Relaxed surfaces of BaSrAl2Si2N6 (Pmc21)

Miller indices refer to the conventional cell with roughly a = 9.8 Å, b = 5.8 Å, c = 5.2 Å. A slab's termination, or an adsorbate's site, needn't be the most stable one. Unless it was free, the lattice is the bulk crystal's, which may come from another functional.

A (110) slab (12 Al, 6 Ba, 36 N, 12 Si and 6 Sr atoms), relaxed in r2SCAN:
72
Lattice="5.1823 0 0 0 11.4641 0 0 0 29.6047" pbc="T T F"
Ba 0.013 10.519 7.828
N 0.682 1.753 7.907
Sr 0.063 4.357 7.915
N 0.768 7 8.185
Al 2.324 1.202 8.376
Si 2.347 6.682 8.583
N 2.683 10.921 8.683
N 2.809 5.105 8.752
N 3.393 7.879 9.175
N 3.326 2.454 9.291
Al 5.106 1.926 9.589
Si 5.118 7.563 9.605
Al 2.5 9.487 9.816
Si 2.588 3.855 9.942
N 0.691 9.021 10.171
N 0.851 3.621 10.32
N 0.02 0.543 10.77
N 5.181 6.425 10.904
Al 5.095 10.284 11.335
Si 5.157 4.766 11.367
Ba 2.593 0.908 11.472
N 3.447 4.237 11.462
Sr 2.611 6.765 11.596
N 3.295 9.629 11.6
N 0.753 4.751 12.934
N 0.843 10.193 13.082
Ba 5.175 2.052 13.177
Al 2.527 4.111 13.159
Si 2.55 9.697 13.169
Sr 5.178 7.707 13.266
N 2.597 2.418 13.867
N 2.594 8.13 13.892
N 3.341 5.484 14.223
N 3.448 10.892 14.158
Al 5.123 4.95 14.639
Si 5.151 10.559 14.591
Al 2.531 0.954 14.966
Si 2.56 6.809 15.014
N 0.75 0.421 15.381
N 0.857 6.476 15.447
N 0.006 3.486 15.738
N 0.003 9.238 15.713
Sr 2.587 9.662 16.339
Al 5.118 1.793 16.446
Ba 2.584 3.852 16.428
Si 5.141 7.671 16.436
N 3.435 7.175 16.522
N 3.344 1.154 16.671
N 0.704 7.739 18.004
Sr 0.02 10.603 18.009
N 0.856 1.668 18.142
Ba 0.002 4.996 18.133
Si 2.565 1.138 18.237
Al 2.504 7.085 18.27
N 2.59 10.943 18.701
N 2.612 5.362 18.835
N 3.442 2.283 19.285
N 3.282 8.347 19.433
Si 5.179 2.05 19.662
Al 5.091 7.881 19.788
Al 2.515 3.978 20.016
Si 2.527 9.806 20
N 0.735 3.451 20.314
N 0.802 9.49 20.429
N 0.218 0.799 20.852
N 0.092 6.447 20.922
Si 4.938 10.686 21.022
Al 4.915 4.703 21.228
N 3.359 10.369 21.42
Sr 2.654 1.548 21.69
N 3.273 4.151 21.697
Ba 2.604 6.849 21.777

A (010) slab (8 Al, 4 Ba, 24 N, 8 Si and 4 Sr atoms), relaxed in r2SCAN:
48
Lattice="5.1823 0 0 0 9.8784 0 0 0 26.1754" pbc="T T F"
Ba 4.85 0 7.995
N 3.421 2.66 7.952
Sr 2.141 4.939 7.954
N 3.421 7.219 7.952
N 2.438 0 9.109
Al 2.371 1.78 9.144
Si 4.438 3.265 9.13
N 4.583 4.939 9.076
Si 4.438 6.613 9.13
Al 2.371 8.098 9.144
N 0.756 2.538 9.512
N 0.756 7.34 9.512
N 3.605 2.576 10.779
N 3.605 7.302 10.779
Al 0.149 1.769 11.119
Al 0.149 8.109 11.119
N 0.093 0 11.376
Sr 0.395 4.939 11.374
Ba 2.742 0 11.947
N 2.892 4.939 12.147
Si 2.872 3.253 12.225
Si 2.872 6.626 12.225
N 1.195 2.666 12.511
N 1.195 7.212 12.511
N 3.786 2.666 13.664
N 3.786 7.212 13.664
Si 0.281 3.253 13.951
N 0.301 4.939 14.028
Si 0.281 6.626 13.951
Ba 0.151 0 14.229
N 2.684 0 14.799
Sr 2.986 4.939 14.801
Al 2.74 1.769 15.056
Al 2.74 8.109 15.056
N 1.014 2.576 15.397
N 1.014 7.302 15.397
N 3.347 2.538 16.663
N 3.347 7.34 16.663
Al 4.962 1.78 17.031
Si 1.847 3.265 17.045
Si 1.847 6.613 17.045
Al 4.962 8.098 17.031
N 5.029 0 17.067
N 1.992 4.939 17.1
Ba 2.259 0 18.181
N 0.83 2.66 18.223
Sr 4.732 4.939 18.222
N 0.83 7.219 18.223

A (120) slab (16 Al, 8 Ba, 48 N, 16 Si and 8 Sr atoms), relaxed in r2SCAN:
96
Lattice="5.1823 0 0 0 20.5954 0 0 0 27.7858" pbc="T T F"
Sr 5.155 3.368 7.881
N 3.486 1.034 8.301
N 0.764 5.746 8.413
N 2.66 3.659 8.611
Si 2.313 5.266 8.774
Al 5 0.344 8.903
Ba 5.161 9.118 8.987
Si 2.664 2.071 9.344
N 0.008 19.218 9.3
N 3.402 6.222 9.633
N 0.937 1.66 9.672
N 0.624 11.671 9.734
N 3.426 16.689 9.71
Ba 2.517 19.331 9.848
N 2.635 9.276 9.908
Al 4.978 17.525 9.887
Si 5.125 5.828 9.955
Al 2.278 11.049 10.05
Sr 5.019 14.159 10.382
Al 2.486 7.619 10.675
N 0.046 4.283 10.753
N 3.507 2.055 10.931
N 0.696 7.02 10.914
Si 0.02 2.588 10.994
N 3.29 12.041 11.237
Si 2.643 16.351 11.179
N 0.935 16.946 11.233
Al 5.059 11.406 11.406
N 2.632 14.737 11.631
Sr 2.645 4.519 11.678
N 5.144 9.761 12.168
Ba 0.026 20.083 12.179
Al 5.065 7.962 12.334
Si 2.51 13.178 12.269
N 3.276 7.265 12.402
N 3.525 17.35 12.448
Al 2.584 1.526 12.545
N 0.804 2.197 12.481
N 0.804 12.747 12.586
Si 0.015 16.866 12.795
N 2.635 20.301 12.833
Ba 2.543 9.953 12.971
Sr 0.025 5.024 13.58
N 0.022 15.365 13.615
Al 2.585 18.598 13.554
N 3.411 13.142 13.831
Si 5.118 13.65 13.827
N 3.399 2.596 13.917
N 0.808 17.999 13.869
Si 2.527 6.946 13.959
N 0.82 7.454 13.955
Al 5.176 1.998 14.232
N 2.613 5.23 14.171
Sr 2.616 15.572 14.206
Ba 5.134 10.643 14.815
N 0.044 0.294 14.953
Si 2.606 3.729 14.991
N 3.396 7.849 15.2
Al 5.175 19.07 15.241
N 0.934 3.245 15.338
N 3.395 18.398 15.305
N 0.685 13.33 15.384
Si 5.101 7.417 15.517
Al 2.474 12.633 15.452
Ba 2.617 0.512 15.607
N 2.553 10.834 15.618
Sr 0.053 16.077 16.108
N 0.041 5.858 16.155
Al 2.468 9.19 16.38
N 0.698 8.555 16.548
N 3.526 3.649 16.553
Si 0.052 4.244 16.607
Si 2.611 18.007 16.791
N 3.287 13.575 16.872
N 0.916 18.54 16.855
N 2.637 16.312 17.033
Al 5.077 12.976 17.111
Sr 2.428 6.436 17.403
Al 4.869 9.547 17.736
Si 2.534 14.767 17.831
Ba 5.108 1.264 17.937
Al 2.386 3.071 17.899
N 0.044 11.32 17.877
N 0.835 3.906 18.076
N 3.215 8.924 18.052
N 3.528 18.935 18.114
N 0.81 14.373 18.153
Si 0.073 18.525 18.442
N 2.599 1.378 18.485
Ba 2.57 11.477 18.799
Al 2.408 20.251 18.883
Si 4.904 15.33 19.011
N 0.069 16.937 19.175
N 3.355 14.85 19.373
N 0.895 19.562 19.485
Sr 2.564 17.228 19.904

A (100) slab (8 Al, 4 Ba, 24 N, 8 Si and 4 Sr atoms), relaxed in r2SCAN:
48
Lattice="5.1823 0 0 0 5.8175 0 0 0 35.5567" pbc="T T F"
Ba 5.049 3.451 7.961
N 3.917 5.51 8.403
Al 2.757 4.963 9.805
Al 4.971 0.426 9.855
N 0.907 4.753 10.202
N 3.525 3.311 10.516
N 0.861 1.962 10.578
N 3.446 0.459 10.952
Si 0.04 3.495 11.084
Si 2.578 1.921 11.176
N 0.013 3.886 12.773
Sr 2.576 4.683 12.805
N 2.479 1.986 12.885
Sr 5.121 0.991 12.962
Si 5.145 3.749 14.51
Si 2.53 2.127 14.57
N 3.454 3.585 15.039
N 0.845 2.328 15.122
N 0.729 5.141 15.207
N 3.327 0.777 15.294
Al 2.5 5.005 15.928
Al 5.089 0.876 15.988
Ba 5.129 3.964 17.732
N 2.54 4.764 17.748
N 5.132 1.054 17.809
Ba 2.538 1.853 17.824
Al 5.091 0.812 19.629
Al 2.498 4.941 19.569
N 3.32 0.676 20.349
N 0.736 5.04 20.262
N 3.436 3.489 20.435
N 0.863 2.233 20.518
Si 2.554 2.069 21.047
Si 5.121 3.691 20.987
Sr 2.53 4.827 22.595
N 5.07 3.832 22.672
Sr 5.168 1.135 22.752
N 2.604 1.932 22.784
Si 5.169 3.897 24.38
Si 2.631 2.322 24.472
N 0.855 5.358 24.605
N 0.934 2.506 25.041
N 3.452 3.856 24.979
N 3.499 1.064 25.355
Al 2.38 5.391 25.701
Al 0.166 0.855 25.752
N 1.325 0.308 27.153
Ba 2.458 2.367 27.596

A (010) slab (12 Al, 6 Ba, 36 N, 12 Si and 6 Sr atoms), relaxed in r2SCAN with the first 32 atoms held:
72
Lattice="5.1823 0 0 0 9.8784 0 0 0 31.993" pbc="T T F"
Si 2.553 3.243 12.253
Si 2.553 6.635 12.253
N 0.851 2.752 12.458
N 0.851 7.126 12.458
N 3.442 2.752 13.718
N 3.442 7.126 13.718
Si 5.144 3.243 13.923
Si 5.144 6.635 13.923
Ba 5.157 0 14.161
N 0.002 4.939 14.193
N 2.575 0 14.906
Sr 2.586 4.939 14.972
Al 2.512 1.818 15.139
Al 2.512 8.06 15.139
N 0.735 2.485 15.267
N 0.735 7.394 15.267
N 3.326 2.485 16.726
N 3.326 7.394 16.726
Al 5.103 1.818 16.854
Al 5.103 8.06 16.854
Sr 5.177 4.939 17.021
N 5.166 0 17.087
Ba 2.566 0 17.832
N 2.593 4.939 17.8
Si 2.553 3.243 18.07
Si 2.553 6.635 18.07
N 0.851 2.752 18.275
N 0.851 7.126 18.275
N 3.442 2.752 19.535
N 3.442 7.126 19.535
Si 5.144 3.243 19.74
Si 5.144 6.635 19.74
Ba 4.558 0 7.994
N 3.1 2.67 7.955
Sr 1.822 4.939 7.962
N 3.1 7.208 7.955
N 2.166 0 9.132
Si 4.138 3.266 9.114
N 4.302 4.939 9.071
Si 4.138 6.612 9.114
Al 2.076 1.778 9.161
Al 2.076 8.1 9.161
N 0.44 2.514 9.481
N 0.44 7.365 9.481
N 3.291 2.554 10.801
N 3.291 7.324 10.801
Al 5.032 1.774 11.1
Al 5.032 8.104 11.1
N 5.009 0 11.374
Sr 0.072 4.939 11.373
Ba 2.481 0 11.961
N 2.596 4.939 12.163
N 0.004 4.939 19.83
Ba 5.072 0 20.032
N 2.417 0 20.619
Sr 2.663 4.939 20.62
Al 2.441 1.774 20.893
Al 2.441 8.104 20.893
N 0.7 2.554 21.192
N 0.7 7.324 21.192
N 3.031 2.514 22.512
N 3.031 7.365 22.512
Al 4.667 1.778 22.832
Al 4.667 8.1 22.832
N 4.757 0 22.861
Si 1.547 3.266 22.878
N 1.711 4.939 22.922
Si 1.547 6.612 22.878
Ba 1.967 0 23.999
N 0.509 2.67 24.038
Sr 4.414 4.939 24.031
N 0.509 7.208 24.038

A (110) slab (16 Al, 8 Ba, 48 N, 16 Si and 8 Sr atoms), relaxed in r2SCAN with the first 36 atoms held:
96
Lattice="5.1823 0 0 0 11.4641 0 0 0 34.6176" pbc="T T F"
N 2.593 8.123 13.85
N 2.575 2.399 13.862
N 3.326 5.463 14.17
N 3.442 10.888 14.235
Al 5.103 4.954 14.619
Si 5.144 10.569 14.661
Si 2.553 6.799 14.943
Al 2.512 0.95 14.986
N 0.735 0.441 15.434
N 0.851 6.48 15.369
N 5.166 3.506 15.742
N 0.002 9.245 15.755
Ba 2.566 3.884 16.384
Si 5.144 7.647 16.382
Sr 2.586 9.64 16.426
Al 5.103 1.821 16.464
N 3.442 7.119 16.455
N 3.326 1.181 16.692
N 0.735 7.675 17.926
Si 2.553 1.21 18.235
N 0.851 1.737 18.163
Ba 5.157 4.973 18.233
Al 2.512 7.036 18.153
Sr 5.177 10.68 18.192
N 2.575 5.351 18.875
N 2.593 11.075 18.863
N 3.442 2.376 19.248
N 3.326 8.415 19.183
Al 5.103 7.907 19.632
Si 5.144 2.057 19.674
Al 2.512 3.902 19.999
Si 2.553 9.751 19.956
N 0.735 3.393 20.447
N 0.851 9.432 20.382
N 0.002 0.733 20.768
N 5.166 6.458 20.755
Ba 0.003 10.504 7.85
N 0.672 1.741 7.889
Sr 0.055 4.363 7.901
N 0.765 7.029 8.198
Al 2.314 1.193 8.36
Si 2.343 6.699 8.588
N 2.801 5.117 8.738
N 2.667 10.916 8.697
N 3.388 7.889 9.2
N 3.32 2.456 9.255
Al 5.098 1.927 9.57
Si 5.113 7.566 9.626
Al 2.494 9.495 9.849
Si 2.578 3.851 9.914
N 0.688 9.013 10.228
N 0.842 3.62 10.288
N 0.016 0.554 10.764
N 5.167 6.409 10.904
N 3.434 4.21 11.438
Si 5.145 4.744 11.354
Al 5.092 10.308 11.362
Ba 2.586 0.93 11.458
Sr 2.602 6.737 11.593
N 3.292 9.675 11.628
N 0.737 4.709 12.915
Al 2.511 4.083 13.131
N 0.837 10.231 13.128
Ba 5.16 2.027 13.194
Sr 5.174 7.745 13.216
Si 2.545 9.723 13.199
Sr 2.583 1.111 21.402
Ba 2.569 6.83 21.423
Si 5.136 10.597 21.418
Al 5.102 4.774 21.486
N 3.428 10.089 21.49
N 3.328 4.147 21.702
Sr 0.011 2.12 23.024
N 0.701 10.646 22.99
N 0.843 4.646 23.179
Ba 5.177 7.926 23.16
Si 2.553 4.112 23.264
Al 2.501 10.012 23.255
N 2.575 2.448 23.714
N 2.607 8.303 23.853
N 3.433 5.237 24.33
N 3.279 11.307 24.39
Si 5.169 5.005 24.704
Al 5.085 10.825 24.768
Si 2.522 1.29 24.992
Al 2.507 6.929 25.047
N 0.797 0.968 25.417
N 0.729 6.401 25.362
N 0.21 3.739 25.88
N 0.076 9.405 25.92
Si 4.934 2.158 26.029
Al 4.905 7.663 26.258
N 3.356 1.828 26.42
Sr 2.646 4.493 26.717
N 3.263 7.115 26.729
Ba 2.594 9.817 26.768
